Relaxed point defects in Sc11Nb3O24 (P1)

Each is one defect in a periodic cell, named by the atoms that it adds and removes. Nearby atoms may have rearranged, and its site needn't be the most stable one. Unless it was free, the lattice is the bulk crystal's, which may come from another functional.

Li in place of one Sc atom (LiNb9O72Sc32, charge +4), loosely relaxed in r2SCAN:
114
Lattice="-5.4418 1.8751 7.3141 -7.893 5.6391 -7.2806 -10.2629 -7.5131 -0.0035" pbc="T T T"
Sc -10.788 3.105 -6.838
O -16.727 -0.431 -6.444
Sc -12.801 0.548 -5.985
O -9.044 3.859 -5.92
Sc -15.191 -1.697 -5.69
O -11.065 1.628 -5.307
Nb -7.449 3.024 -5.157
O -11.542 4.187 -5.191
Sc -17.736 0.117 -4.681
Sc -9.872 0.086 -4.652
O -13.622 2.091 -4.64
O -13.652 -0.685 -4.513
O -8.258 1.43 -4.474
Sc -9.861 5.296 -4.416
O -16.167 1.623 -4.164
O -16.18 -1.081 -3.925
Sc -11.825 2.667 -3.761
O -7.853 4.028 -3.542
O -18.903 -0.962 -3.159
O -11.026 -0.977 -3.181
Sc -6.871 0.359 -3.206
Sc -14.726 0.391 -3.146
O -12.838 -3.233 -2.687
O -10.319 1.568 -2.65
O -10.785 4.281 -2.632
O -18.233 1.669 -2.528
Sc -16.842 -2.165 -2.329
Sc -8.951 -2.192 -2.331
O -5.102 1.101 -2.306
O -12.912 1.312 -2.269
O -15.283 -3.647 -2.207
Sc -11.245 -4.525 -1.986
Sc -16.587 2.97 -2.036
Sc -8.873 2.965 -1.968
Nb -3.366 0.197 -1.661
O -12.538 6.274 -1.662
O -14.9 -1.164 -1.586
O -7.024 -1.194 -1.608
Nb -11.271 0.192 -1.577
Nb -19.065 0.251 -1.568
Li -14.288 5.455 -1.596
O -15.513 1.38 -1.461
O -7.662 1.415 -1.548
Nb -13.82 -2.687 -1.035
O -9.71 -3.528 -0.89
O -17.493 -0.761 -0.897
O -9.647 -0.699 -0.912
O -15.116 3.928 -0.941
O -7.329 3.972 -0.906
Nb -11.287 5.041 -0.877
Sc -5.834 2.433 -0.805
O -12.295 -1.337 -0.715
O -4.415 -1.328 -0.669
Sc -13.761 2.366 -0.65
O -20.059 -1.319 -0.519
O -12.301 -3.888 -0.284
O -17.744 3.598 -0.338
O -9.871 3.622 -0.301
Sc -10.294 -7.491 0.038
Sc -7.858 -0.007 0.005
O -3.782 1.264 -0.004
Sc -15.749 -0.084 0.094
O -19.463 1.188 0.129
O -11.692 1.21 0.094
O -12.514 3.908 0.138
O -6.993 -3.779 0.219
O -14.882 -3.716 0.32
Sc -10.821 -2.511 0.514
Sc -18.602 -2.508 0.555
O -6.414 1.346 0.84
O -14.343 1.324 0.896
O -6.423 -1.313 1.009
O -11.884 6.269 1.009
O -14.268 -1.345 1.076
Sc -12.838 -5.058 1.335
Sc -4.813 0.036 1.317
O -8.993 0.998 1.348
Sc -10.449 2.492 1.306
O -11.376 -6.56 1.485
O -16.869 -1.828 1.486
O -9.016 -1.799 1.459
O -16.832 0.931 1.479
Sc -12.798 0.139 1.633
Nb -7.399 -2.817 1.836
O -11.037 -3.984 2.009
O -8.662 3.538 2.027
O -11.549 -1.392 2.132
Nb -15.24 -2.718 2.155
O -19.411 -1.384 2.192
Sc -7.504 2.01 2.534
O -11.198 4.005 2.64
O -3.497 1.092 2.673
O -11.269 1.196 2.717
O -13.569 -3.627 2.77
Sc -9.833 -0.264 2.768
O -16.063 -4.378 2.894
Sc -17.668 -0.343 2.898
O -6.1 0.324 3.22
O -13.765 0.73 3.395
Sc -11.788 -2.863 3.575
O -7.561 -1.407 3.588
Sc -9.447 4.637 3.65
O -15.541 -1.705 3.793
O -6.299 -0.857 3.892
O -8.689 1.012 3.99
Sc -14.627 -5.317 4.139
O -10.308 -1.324 4.527
O -7.917 3.51 4.686
O -12.931 -4.673 5.096
O -12.798 -1.81 5.066
O -15.486 -4.241 5.753
Nb -11.3 -0.831 6.136
Sc -13.741 -3.242 6.446
O -7.272 1.243 6.45

Li in place of one Sc atom (LiNb9O72Sc32, charge +3, atomic moments summing to 0.9 μB), loosely relaxed in r2SCAN:
114
Lattice="-5.4418 1.8751 7.3141 -7.893 5.6391 -7.2806 -10.2629 -7.5131 -0.0035" pbc="T T T"
Sc -10.786 3.106 -6.834
O -16.728 -0.426 -6.439
Sc -12.796 0.546 -5.98
O -9.049 3.845 -5.906
Sc -15.188 -1.688 -5.672
O -11.062 1.625 -5.306
Nb -7.448 3.032 -5.152
O -11.547 4.185 -5.195
Sc -17.743 0.112 -4.674
Sc -9.869 0.081 -4.651
O -13.615 2.117 -4.643
O -13.657 -0.66 -4.523
O -8.255 1.434 -4.476
Sc -9.876 5.295 -4.42
O -16.16 1.607 -4.175
O -16.195 -1.083 -3.915
Sc -11.815 2.662 -3.762
O -7.838 4.032 -3.536
O -18.937 -0.956 -3.158
O -11.028 -0.977 -3.178
Sc -6.861 0.367 -3.212
Sc -14.731 0.38 -3.142
O -12.833 -3.235 -2.692
O -10.316 1.571 -2.644
O -10.787 4.282 -2.638
O -18.224 1.664 -2.533
Sc -16.823 -2.172 -2.315
Sc -8.953 -2.183 -2.332
O -5.089 1.098 -2.311
O -12.912 1.31 -2.276
O -15.277 -3.65 -2.21
Sc -11.236 -4.522 -1.992
Sc -16.59 2.963 -2.017
Sc -8.862 2.966 -1.961
O -12.531 6.281 -1.682
O -14.896 -1.168 -1.575
O -7.013 -1.189 -1.605
Nb -19.056 0.246 -1.566
Nb -11.267 0.192 -1.577
O -7.648 1.421 -1.556
Li -14.271 5.455 -1.557
O -15.511 1.375 -1.456
Nb -13.808 -2.693 -1.046
O -9.704 -3.522 -0.885
O -17.483 -0.748 -0.902
O -9.643 -0.696 -0.912
O -15.112 3.926 -0.939
O -7.326 3.977 -0.896
Nb -11.288 5.046 -0.884
Sc -5.835 2.425 -0.814
O -12.291 -1.341 -0.711
O -4.409 -1.324 -0.667
Sc -13.754 2.358 -0.652
O -20.058 -1.318 -0.53
O -12.293 -3.892 -0.289
O -17.74 3.597 -0.337
O -9.876 3.623 -0.303
Sc -10.293 -7.483 0.034
Sc -7.847 -0.001 0.004
O -3.767 1.262 -0.021
Sc -15.739 -0.083 0.106
O -19.461 1.182 0.129
O -11.692 1.214 0.09
O -12.524 3.917 0.122
O -6.983 -3.79 0.215
O -14.869 -3.713 0.318
Sc -10.82 -2.511 0.522
Sc -18.613 -2.51 0.564
O -6.399 1.334 0.84
O -14.335 1.325 0.897
O -6.426 -1.316 1.02
O -11.887 6.272 1.002
O -14.268 -1.332 1.105
Sc -12.846 -5.061 1.325
Sc -4.801 0.029 1.271
O -8.988 0.992 1.346
Sc -10.438 2.486 1.306
O -11.381 -6.564 1.484
O -16.873 -1.829 1.485
O -9.015 -1.808 1.471
O -16.831 0.927 1.483
Sc -12.794 0.143 1.642
Nb -7.393 -2.829 1.828
O -11.042 -3.988 2.009
O -8.662 3.535 2.023
Nb -15.249 -2.714 2.15
O -11.544 -1.392 2.14
O -19.414 -1.376 2.188
Sc -7.502 2.014 2.518
O -11.196 4.001 2.635
O -3.516 1.091 2.661
O -11.262 1.196 2.713
O -13.57 -3.638 2.771
Sc -9.822 -0.263 2.769
O -16.058 -4.374 2.898
Sc -17.685 -0.332 2.89
O -6.13 0.266 3.23
O -13.763 0.739 3.398
Sc -11.791 -2.871 3.578
O -7.569 -1.442 3.618
Sc -9.439 4.64 3.641
O -15.529 -1.708 3.798
O -6.334 -0.868 3.913
O -8.663 1.005 3.978
Sc -14.601 -5.278 4.123
O -10.299 -1.321 4.533
O -7.904 3.516 4.678
O -12.919 -4.639 5.096
O -12.794 -1.801 5.064
Nb -8.786 2.068 5.617
O -15.477 -4.235 5.753
Nb -11.295 -0.823 6.132
Sc -13.741 -3.236 6.45
O -7.26 1.25 6.45

V in place of one Sc atom (Nb9O72Sc32V, charge +2), loosely relaxed in r2SCAN:
114
Lattice="-5.4418 1.8751 7.3141 -7.893 5.6391 -7.2806 -10.2629 -7.5131 -0.0035" pbc="T T T"
Sc -10.837 3.174 -6.805
O -16.71 -0.509 -6.478
Sc -12.826 0.611 -5.988
O -9.065 3.816 -5.893
Sc -15.182 -1.719 -5.709
O -11.112 1.706 -5.309
Nb -7.434 2.988 -5.192
O -11.573 4.268 -5.197
Sc -17.706 0.105 -4.716
O -13.631 -0.693 -4.566
Sc -9.943 0.216 -4.562
O -13.633 2.015 -4.513
Sc -9.8 5.317 -4.446
O -16.174 1.497 -4.264
O -8.341 1.522 -4.269
O -16.141 -1.108 -3.957
Sc -11.871 2.831 -3.719
O -7.743 4.047 -3.596
O -18.81 -0.975 -3.218
O -11.099 -0.917 -3.202
Sc -14.722 0.372 -3.226
Sc -6.889 0.363 -3.202
O -12.828 -3.274 -2.814
O -10.512 4.278 -2.731
O -18.288 1.615 -2.583
O -10.489 1.585 -2.627
Sc -8.924 -2.187 -2.369
Sc -16.872 -2.119 -2.37
O -15.294 -3.662 -2.292
O -5.131 1.046 -2.228
O -12.954 3.788 -2.15
Sc -11.218 -4.568 -2.117
Sc -16.763 2.921 -2.126
Sc -8.882 2.964 -2.089
O -13.102 1.254 -1.92
O -14.894 -1.163 -1.594
O -7.048 -1.195 -1.598
Nb -19.196 0.159 -1.587
Nb -3.452 0.195 -1.621
O -12.543 6.305 -1.619
Nb -11.246 0.143 -1.497
O -7.68 1.427 -1.542
O -15.491 1.465 -1.494
Nb -13.802 -2.731 -1.18
O -9.739 -3.527 -0.956
O -9.609 -0.709 -0.96
O -7.396 4.004 -0.973
Nb -11.47 4.784 -1.018
O -17.489 -0.68 -0.948
V -13.919 2.479 -0.85
O -15.144 3.86 -0.906
Sc -5.928 2.505 -0.843
O -20.142 -1.406 -0.735
O -12.319 -1.385 -0.73
O -4.45 -1.39 -0.717
O -12.315 -3.929 -0.384
O -17.73 3.579 -0.363
O -9.971 3.566 -0.324
Sc -15.768 -0.047 0.026
Sc -7.81 0.019 0.027
Sc -13.346 7.468 0.032
O -19.447 1.157 0.109
O -3.706 1.175 0.078
O -14.892 -3.605 0.246
O -11.449 1.054 0.198
O -6.956 -3.705 0.3
O -12.632 3.708 0.253
Sc -10.835 -2.557 0.499
Sc -18.694 -2.517 0.495
O -14.139 1.652 0.664
O -6.402 1.454 0.811
O -11.866 6.156 0.968
O -6.425 -1.204 1.134
O -14.339 -1.061 1.192
Sc -12.778 -5.068 1.298
O -11.337 -6.576 1.415
O -9.033 -1.865 1.386
O -16.889 -1.791 1.36
Sc -10.363 2.421 1.366
O -8.903 0.933 1.455
O -16.719 1.011 1.452
Sc -4.889 0.206 1.584
Sc -12.727 0.175 1.652
O -11.048 -3.998 1.975
O -8.65 3.528 1.985
Nb -15.238 -2.595 2.091
Nb -7.39 -2.628 2.092
O -19.406 -1.392 2.112
O -11.549 -1.398 2.113
O -13.59 -3.56 2.647
Sc -7.409 2.014 2.597
O -3.348 1.186 2.736
O -11.214 3.905 2.683
Sc -17.619 -0.324 2.81
Sc -9.751 -0.348 2.83
O -11.203 1.153 2.809
O -16.141 -4.095 3.002
O -13.799 0.811 3.334
O -5.876 0.773 3.342
Sc -11.834 -2.9 3.584
Sc -9.426 4.638 3.568
O -15.574 -1.564 3.726
O -7.724 -1.605 3.734
Sc -14.716 -5.272 4.08
O -8.532 0.904 4.087
O -10.417 -1.376 4.529
O -7.983 3.48 4.711
Sc -6.584 -0.247 4.908
O -12.957 -4.583 5.047
O -12.852 -1.809 5.065
O -15.5 -4.245 5.764
Nb -11.357 -0.851 6.195
O -7.263 1.063 6.396
Sc -13.739 -3.194 6.489

V in place of one Sc atom (Nb9O72Sc32V, atomic moments summing to 1.9 μB), loosely relaxed in r2SCAN:
114
Lattice="-5.4418 1.8751 7.3141 -7.893 5.6391 -7.2806 -10.2629 -7.5131 -0.0035" pbc="T T T"
Sc -18.135 -1.86 -7.274
Sc -10.88 3.098 -6.774
O -16.697 -0.429 -6.481
V -12.791 0.54 -5.98
O -9.085 3.793 -5.884
Sc -15.175 -1.669 -5.7
O -11.115 1.629 -5.314
Nb -7.417 3.028 -5.195
O -11.594 4.236 -5.155
Sc -17.71 0.126 -4.692
O -13.611 1.968 -4.721
O -13.618 -0.695 -4.568
Sc -9.805 5.297 -4.459
O -16.168 1.498 -4.294
O -8.308 1.498 -4.318
O -16.155 -1.108 -3.947
Sc -11.891 2.711 -3.706
O -7.744 4.045 -3.559
O -18.832 -0.96 -3.194
O -10.978 -0.967 -3.227
Sc -14.729 0.36 -3.225
Sc -6.885 0.365 -3.213
O -12.843 -3.238 -2.768
O -10.442 4.264 -2.749
O -18.272 1.611 -2.587
O -10.405 1.614 -2.599
Sc -8.981 -2.13 -2.352
Sc -16.867 -2.126 -2.346
O -12.971 1.089 -2.273
O -15.285 -3.669 -2.241
O -5.125 1.033 -2.226
O -12.893 3.849 -2.241
Sc -11.252 -4.544 -2.095
Sc -16.705 2.946 -2.05
Sc -8.842 2.957 -2.072
O -14.918 -1.18 -1.59
O -7.057 -1.186 -1.591
Nb -19.166 0.194 -1.566
Nb -11.3 0.178 -1.6
Nb -3.433 0.175 -1.601
O -12.514 6.336 -1.564
O -15.51 1.408 -1.539
O -7.661 1.413 -1.54
Nb -13.821 -2.718 -1.098
Nb -11.407 4.796 -1.106
O -9.772 -3.504 -0.961
O -17.512 -0.724 -0.902
O -9.649 -0.696 -0.922
O -15.239 3.989 -0.911
O -7.356 3.994 -0.937
Sc -13.764 2.467 -0.815
Sc -5.907 2.46 -0.821
O -20.168 -1.375 -0.685
O -12.297 -1.392 -0.736
O -4.424 -1.425 -0.731
O -12.322 -3.937 -0.352
O -17.827 3.534 -0.288
O -9.914 3.584 -0.341
Sc -15.728 -0.001 0.03
Sc -7.852 -0.001 0.03
O -19.379 1.221 0.135
O -11.624 1.181 0.087
O -3.733 1.152 0.101
O -7.099 -3.623 0.228
O -14.888 -3.69 0.29
O -12.484 3.849 0.29
Sc -18.681 -2.501 0.501
Sc -10.825 -2.51 0.492
O -14.301 1.428 0.834
O -6.427 1.43 0.833
O -14.288 -1.222 1.079
O -6.427 -1.2 1.111
O -11.911 6.331 1.148
Sc -12.794 -5.065 1.324
Sc -10.409 2.466 1.329
O -11.333 -6.563 1.432
O -16.898 -1.809 1.419
O -9.038 -1.825 1.411
O -16.84 0.986 1.423
O -8.956 0.96 1.433
Sc -12.781 0.189 1.61
Sc -4.907 0.182 1.625
O -11.052 -3.985 1.976
O -8.664 3.535 1.998
Nb -15.248 -2.622 2.115
Nb -7.383 -2.633 2.09
O -19.42 -1.381 2.124
O -11.555 -1.385 2.113
Sc -15.304 2.007 2.6
Sc -7.434 2 2.595
O -13.59 -3.593 2.707
O -11.229 1.175 2.748
O -11.201 3.933 2.709
Sc -17.649 -0.32 2.833
Sc -9.79 -0.324 2.824
O -3.35 1.169 2.757
O -16.15 -4.137 2.979
O -13.753 0.769 3.36
O -5.884 0.778 3.37
Sc -11.812 -2.872 3.579
Sc -9.432 4.648 3.594
O -15.554 -1.597 3.738
O -7.653 -1.635 3.743
Sc -14.719 -5.273 4.092
O -8.555 0.893 4.086
O -10.398 -1.382 4.544
O -7.993 3.492 4.718
O -12.86 -1.793 5.027
Sc -6.57 -0.261 4.965
O -12.961 -4.604 5.104
O -15.508 -4.212 5.751
Nb -11.385 -0.852 6.2
O -7.212 1.18 6.378
Sc -13.766 -3.144 6.461

V in place of one Sc atom (Nb9O72Sc32V, charge -2, atomic moments summing to 3.7 μB), relaxed in r2SCAN:
114
Lattice="-5.4418 1.8751 7.3141 -7.893 5.6391 -7.2806 -10.2629 -7.5131 -0.0035" pbc="T T T"
Sc -10.859 3.103 -6.772
O -16.717 -0.488 -6.488
Sc -12.824 0.596 -5.969
O -9.077 3.821 -5.874
Sc -15.192 -1.716 -5.71
O -11.096 1.66 -5.262
Nb -7.427 2.965 -5.216
O -11.597 4.248 -5.164
Sc -17.722 0.109 -4.727
O -13.643 -0.703 -4.551
O -13.625 2.057 -4.561
Sc -9.815 5.297 -4.448
O -16.177 1.487 -4.33
O -8.311 1.474 -4.322
O -16.164 -1.113 -3.969
Sc -11.849 2.812 -3.634
O -7.692 4.033 -3.592
O -18.826 -0.964 -3.221
O -11.02 -0.931 -3.238
Sc -6.902 0.32 -3.19
Sc -14.723 0.401 -3.215
O -10.428 4.289 -2.752
O -12.842 -3.223 -2.75
O -18.265 1.633 -2.565
O -10.399 1.631 -2.566
Sc -16.849 -2.125 -2.362
Sc -8.962 -2.149 -2.353
O -5.115 1.06 -2.256
O -15.282 -3.655 -2.245
O -12.936 3.822 -2.199
Sc -11.249 -4.53 -2.064
O -13.003 1.107 -2.138
Sc -16.731 2.997 -2.053
Sc -8.864 3.004 -2.067
O -7.138 -1.158 -1.656
O -14.897 -1.159 -1.629
Nb -19.15 0.174 -1.576
Nb -11.304 0.204 -1.596
Nb -3.423 0.172 -1.598
O -7.659 1.442 -1.559
O -15.506 1.455 -1.559
O -12.581 6.366 -1.634
Nb -13.815 -2.689 -1.081
Nb -5.946 -2.673 -1.011
O -17.453 -0.67 -0.955
Nb -11.426 4.83 -0.972
O -9.768 -3.512 -0.937
O -9.658 -0.721 -0.933
O -15.196 3.991 -0.906
O -7.345 4.02 -0.942
V -13.827 2.53 -0.845
Sc -5.907 2.47 -0.848
O -20.083 -1.403 -0.689
O -12.295 -1.397 -0.716
O -4.369 -1.381 -0.7
O -12.325 -3.929 -0.337
O -17.72 3.531 -0.311
O -9.867 3.512 -0.325
Sc -7.868 0 -0.021
Sc -15.689 0.052 -0.018
O -11.525 1.105 0.138
O -19.463 1.165 0.117
O -3.737 1.195 0.086
O -14.905 -3.669 0.278
O -7.075 -3.723 0.326
O -12.613 3.752 0.305
Sc -18.705 -2.554 0.524
Sc -10.827 -2.504 0.505
O -6.428 1.41 0.792
O -14.28 1.466 0.764
O -6.42 -1.267 0.986
O -14.308 -1.218 1.044
O -11.879 6.215 0.985
Sc -12.789 -5.053 1.334
Sc -10.389 2.439 1.335
O -11.346 -6.557 1.409
O -16.926 -1.849 1.425
O -9.05 -1.826 1.419
O -16.804 0.948 1.428
O -8.936 0.941 1.437
Sc -12.774 0.186 1.582
Sc -4.902 0.171 1.565
O -11.053 -3.979 1.999
O -8.656 3.514 2.033
Nb -15.257 -2.628 2.112
Nb -7.392 -2.634 2.098
O -19.426 -1.4 2.146
O -11.57 -1.383 2.119
Sc -15.307 1.989 2.57
Sc -7.428 1.968 2.572
O -13.584 -3.55 2.682
O -3.365 1.174 2.732
O -11.185 3.948 2.678
Sc -17.644 -0.339 2.833
Sc -9.795 -0.34 2.847
O -11.236 1.172 2.766
O -16.131 -4.172 2.946
O -13.792 0.741 3.306
O -5.901 0.726 3.3
Sc -11.815 -2.839 3.636
Sc -9.431 4.625 3.628
O -15.591 -1.593 3.731
O -7.692 -1.586 3.717
Sc -14.729 -5.317 4.101
O -8.567 0.935 4.074
O -10.401 -1.34 4.546
O -7.971 3.516 4.739
Sc -6.516 -0.277 4.955
O -12.95 -4.615 5.057
O -12.908 -1.809 5.057
O -15.493 -4.197 5.737
O -7.202 1.179 6.363
Sc -13.723 -3.167 6.459
Sc -5.425 1.87 7.287

V in place of one Sc atom (Nb9O72Sc32V, charge -4, atomic moments summing to 3.7 μB), relaxed in r2SCAN:
114
Lattice="-5.4418 1.8751 7.3141 -7.893 5.6391 -7.2806 -10.2629 -7.5131 -0.0035" pbc="T T T"
Sc -10.841 3.11 -6.746
O -16.718 -0.479 -6.513
Sc -12.795 0.575 -5.948
O -9.083 3.885 -5.893
Sc -15.199 -1.723 -5.734
O -11.074 1.652 -5.248
Nb -7.417 2.954 -5.238
O -11.595 4.243 -5.144
Sc -17.718 0.099 -4.747
O -13.615 2.065 -4.579
O -13.641 -0.709 -4.546
Sc -9.773 5.271 -4.428
O -16.169 1.465 -4.341
O -8.304 1.46 -4.28
O -16.191 -1.145 -4.017
Sc -11.853 2.813 -3.618
O -7.811 4.067 -3.573
O -18.836 -0.917 -3.23
O -10.963 -0.923 -3.244
Sc -14.744 0.345 -3.193
Sc -6.889 0.334 -3.207
O -12.826 -3.196 -2.751
O -10.459 4.312 -2.728
O -18.268 1.66 -2.529
O -10.421 1.67 -2.531
Sc -16.855 -2.155 -2.381
Sc -8.967 -2.135 -2.369
O -15.344 -3.675 -2.267
O -12.998 1.048 -2.17
O -5.12 1.036 -2.229
O -12.977 3.845 -2.248
Sc -11.28 -4.505 -2.057
Sc -8.878 3.015 -2.069
Sc -16.74 3.021 -2.021
O -7.124 -1.152 -1.671
O -14.991 -1.143 -1.671
O -12.601 6.365 -1.653
Nb -19.148 0.177 -1.566
Nb -11.294 0.199 -1.584
Nb -3.423 0.184 -1.594
O -15.517 1.471 -1.574
O -7.659 1.451 -1.556
O -9.759 -3.495 -0.95
Nb -13.823 -2.657 -0.999
Nb -5.954 -2.662 -0.99
O -9.614 -0.702 -0.953
Nb -11.454 4.833 -0.96
O -17.474 -0.672 -0.943
V -13.814 2.534 -0.889
Sc -5.914 2.492 -0.858
O -15.227 4.027 -0.907
O -7.366 4.025 -0.929
O -20.087 -1.39 -0.69
O -12.225 -1.392 -0.681
O -4.349 -1.384 -0.686
O -12.266 -3.979 -0.318
O -17.737 3.54 -0.28
O -9.883 3.536 -0.296
Sc -15.678 0.047 -0.048
Sc -7.85 0.003 -0.033
O -19.455 1.178 0.126
O -3.711 1.181 0.101
O -11.493 1.112 0.153
O -14.977 -3.703 0.312
O -7.112 -3.713 0.315
O -12.665 3.753 0.284
Sc -18.713 -2.548 0.53
Sc -10.833 -2.531 0.511
O -14.265 1.428 0.752
O -6.415 1.395 0.789
O -11.875 6.223 0.936
O -14.292 -1.26 0.984
O -6.408 -1.285 0.972
Sc -12.775 -5.058 1.34
O -11.334 -6.55 1.414
O -16.931 -1.846 1.439
O -9.047 -1.834 1.412
O -16.795 0.942 1.422
O -8.915 0.927 1.444
Sc -10.368 2.433 1.361
Sc -12.752 0.164 1.558
Sc -4.885 0.163 1.569
O -11.046 -3.982 2.03
O -8.637 3.517 2.041
Nb -7.391 -2.653 2.095
Nb -15.26 -2.648 2.098
O -19.434 -1.395 2.142
O -11.554 -1.397 2.134
Sc -15.261 1.976 2.535
Sc -7.418 1.963 2.56
O -13.572 -3.54 2.68
O -3.36 1.169 2.74
O -11.166 3.899 2.696
O -11.218 1.149 2.771
O -16.123 -4.186 2.947
Sc -9.771 -0.358 2.856
Sc -17.633 -0.348 2.859
O -13.764 0.715 3.279
O -5.901 0.717 3.288
Sc -11.811 -2.839 3.653
O -15.584 -1.592 3.718
O -7.727 -1.583 3.707
Sc -9.44 4.659 3.653
Sc -14.726 -5.325 4.106
O -8.555 0.938 4.075
O -10.402 -1.319 4.568
O -7.982 3.527 4.743
Sc -6.541 -0.268 4.944
O -12.956 -4.602 5.057
O -12.906 -1.797 5.052
O -15.498 -4.188 5.725
O -7.19 1.21 6.34
Sc -13.746 -3.155 6.434
Sc -5.43 1.87 7.285

V in place of one Sc atom (Nb9O72Sc32V, charge -3, atomic moments summing to 0.9 μB), relaxed in r2SCAN:
114
Lattice="-5.4418 1.8751 7.3141 -7.893 5.6391 -7.2806 -10.2629 -7.5131 -0.0035" pbc="T T T"
Sc -10.863 3.1 -6.754
O -16.723 -0.479 -6.497
Sc -12.822 0.59 -5.955
O -9.083 3.822 -5.87
Sc -15.195 -1.71 -5.715
O -11.098 1.657 -5.244
Nb -7.424 2.972 -5.201
O -11.6 4.244 -5.146
Sc -17.724 0.099 -4.729
O -13.624 2.07 -4.563
O -13.653 -0.698 -4.543
Sc -9.813 5.291 -4.435
O -16.176 1.475 -4.325
O -8.311 1.466 -4.331
O -16.193 -1.134 -3.997
Sc -11.862 2.801 -3.606
O -7.732 4.037 -3.584
O -18.845 -0.946 -3.218
O -11.011 -0.914 -3.235
Sc -6.904 0.325 -3.19
Sc -14.739 0.365 -3.18
O -12.824 -3.205 -2.751
O -10.444 4.308 -2.727
O -18.266 1.645 -2.537
O -10.405 1.652 -2.548
Sc -8.954 -2.143 -2.357
O -15.332 -3.667 -2.25
Sc -16.827 -2.13 -2.349
O -5.121 1.04 -2.241
O -12.962 3.838 -2.205
Sc -11.267 -4.498 -2.054
O -13.001 1.124 -2.133
Sc -16.737 3.006 -2.039
Sc -8.88 3.012 -2.044
O -14.986 -1.132 -1.659
O -7.128 -1.148 -1.662
Nb -19.157 0.174 -1.567
Nb -11.292 0.194 -1.572
Nb -3.425 0.185 -1.597
O -15.513 1.47 -1.556
O -7.662 1.451 -1.562
O -12.592 6.368 -1.637
Nb -13.819 -2.657 -0.997
Nb -5.949 -2.662 -0.989
O -9.62 -0.689 -0.951
Nb -11.44 4.834 -0.956
O -9.751 -3.49 -0.935
O -17.479 -0.668 -0.932
O -15.198 3.994 -0.894
O -7.363 4.028 -0.928
V -13.825 2.532 -0.842
Sc -5.902 2.492 -0.85
O -20.095 -1.388 -0.671
O -12.235 -1.38 -0.686
O -4.356 -1.383 -0.683
O -12.262 -3.974 -0.319
O -17.724 3.535 -0.294
O -9.875 3.531 -0.299
Sc -15.695 0.043 -0.03
Sc -7.856 0.01 -0.023
O -11.514 1.124 0.15
O -19.468 1.178 0.124
O -3.734 1.187 0.098
O -14.969 -3.697 0.324
O -7.089 -3.722 0.332
O -12.622 3.75 0.316
Sc -18.705 -2.542 0.538
Sc -10.838 -2.531 0.523
O -6.429 1.401 0.795
O -14.276 1.459 0.755
O -6.419 -1.279 0.979
O -14.299 -1.241 1
O -11.891 6.219 0.985
Sc -12.787 -5.05 1.334
O -11.346 -6.562 1.417
O -16.929 -1.834 1.441
O -9.053 -1.825 1.425
O -8.937 0.944 1.44
O -16.806 0.955 1.431
Sc -10.382 2.448 1.358
Sc -12.767 0.175 1.57
Sc -4.9 0.167 1.57
O -11.052 -3.982 2.031
Nb -15.26 -2.64 2.108
Nb -7.397 -2.646 2.105
O -19.432 -1.388 2.148
O -11.569 -1.386 2.136
O -8.655 3.525 2.051
Sc -15.305 1.983 2.562
Sc -7.43 1.971 2.568
O -13.58 -3.539 2.687
O -3.369 1.174 2.739
O -11.187 3.964 2.697
O -11.236 1.173 2.77
Sc -17.647 -0.342 2.857
Sc -9.792 -0.345 2.855
O -16.134 -4.172 2.954
O -13.788 0.731 3.291
O -5.908 0.727 3.301
Sc -11.815 -2.839 3.657
O -15.575 -1.583 3.729
O -7.707 -1.585 3.721
Sc -9.416 4.677 3.669
Sc -14.734 -5.311 4.107
O -8.57 0.942 4.075
O -10.4 -1.328 4.559
O -7.972 3.522 4.755
Sc -6.53 -0.27 4.956
O -12.954 -4.599 5.056
O -12.904 -1.798 5.065
O -15.495 -4.187 5.734
O -7.2 1.187 6.36
Sc -13.736 -3.156 6.454
Sc -15.694 -5.632 7.278
